Relaxed crystal structures

BaNi4In (F-43m), relaxed in r2SCAN:
{"group": "F-43m", "cell": {"a": 7.275}, "sites": [["Ba", "4a", 0, 0, 0], ["Ni", "16e", 0.6224, 0.6224, 0.6224], ["In", "4c", 0.25, 0.25, 0.25]]}

LaNi4In (F-43m), relaxed in r2SCAN:
{"group": "F-43m", "cell": {"a": 7.138}, "sites": [["La", "4a", 0, 0, 0], ["Ni", "16e", 0.6231, 0.6231, 0.6231], ["In", "4c", 0.25, 0.25, 0.25]]}

Ca2Ni6In (I41/amd), relaxed in r2SCAN:
{"group": "I4_1/amd", "origin": 2, "cell": {"a": 4.963, "c": 21.125}, "sites": [["In", "4b", 0, 0.25, 0.375], ["Ca", "8e", 0, 0.25, 0.0421], ["Ni", "8d", 0, 0, 0.5], ["Ni", "16h", 0, 0.0088, 0.1644]]}

Y2Ni6In (I41/amd), relaxed in r2SCAN:
{"group": "I4_1/amd", "origin": 2, "cell": {"a": 4.95, "c": 21.41}, "sites": [["In", "4b", 0, 0.25, 0.375], ["Y", "8e", 0, 0.25, 0.0454], ["Ni", "8d", 0, 0, 0.5], ["Ni", "16h", 0, 0.004, 0.1671]]}

Ca3Ni7In2 (R3m), relaxed in r2SCAN:
{"group": "R3m", "cell": {"a": 5.161, "c": 24.624}, "sites": [["Ca", "3a", 0, 0, 0.057], ["Ca", "3a", 0, 0, 0.4446], ["Ca", "3a", 0, 0, 0.569], ["In", "3a", 0, 0, 0.9349], ["In", "3a", 0, 0, 0.7519], ["Ni", "3a", 0, 0, 0.2522], ["Ni", "9b", 0.4922, 0.5078, 0.9988], ["Ni", "9b", 0.5048, 0.4952, 0.5061]]}

Ca3Ni5In (P-3m1), relaxed in PBE:
{"group": "P-3m1", "cell": {"a": 5.347, "c": 12.575}, "sites": [["Ca", "2c", 0, 0, 0.1236], ["Ca", "2d", "1/3", "2/3", 0.7827], ["Ca", "2d", "1/3", "2/3", 0.5344], ["In", "2d", "1/3", "2/3", 0.1729], ["Ni", "1b", 0, 0, 0.5], ["Ni", "3e", 0.5, 0, 0], ["Ni", "6i", 0.1554, 0.8446, 0.3392]]}

Ca7Ni11In2 (P-3m1), relaxed in PBE:
{"group": "P-3m1", "cell": {"a": 5.182, "c": 15.239}, "sites": [["Ca", "2c", 0, 0, 0.1011], ["Ca", "2d", "1/3", "2/3", 0.8337], ["Ca", "2d", "1/3", "2/3", 0.631], ["Ca", "1b", 0, 0, 0.5], ["In", "2d", "1/3", "2/3", 0.4177], ["Ni", "2d", "1/3", "2/3", 0.1348], ["Ni", "3e", 0.5, 0, 0], ["Ni", "6i", 0.1651, 0.8349, 0.2709]]}

Ca3Ni5In (Imma), relaxed in PBE:
{"group": "Imma", "cell": {"a": 5.303, "b": 15.8, "c": 7.38}, "sites": [["In", "4a", 0, 0, 0], ["Ni", "8h", 0, 0.1727, 0.9964], ["Ni", "4d", 0.25, 0.25, 0.75], ["Ni", "8g", 0.25, 0.0879, 0.25], ["Ca", "4e", 0, 0.25, 0.3664], ["Ca", "8h", 0, 0.0942, 0.6176]]}

Ca3Ni5In (Imma), relaxed in r2SCAN:
{"group": "Imma", "cell": {"a": 5.252, "b": 15.625, "c": 7.303}, "sites": [["In", "4a", 0, 0, 0], ["Ni", "8h", 0, 0.173, 0.9964], ["Ni", "4d", 0.25, 0.25, 0.75], ["Ni", "8g", 0.25, 0.0877, 0.25], ["Ca", "4e", 0, 0.25, 0.3658], ["Ca", "8h", 0, 0.0947, 0.6173]]}
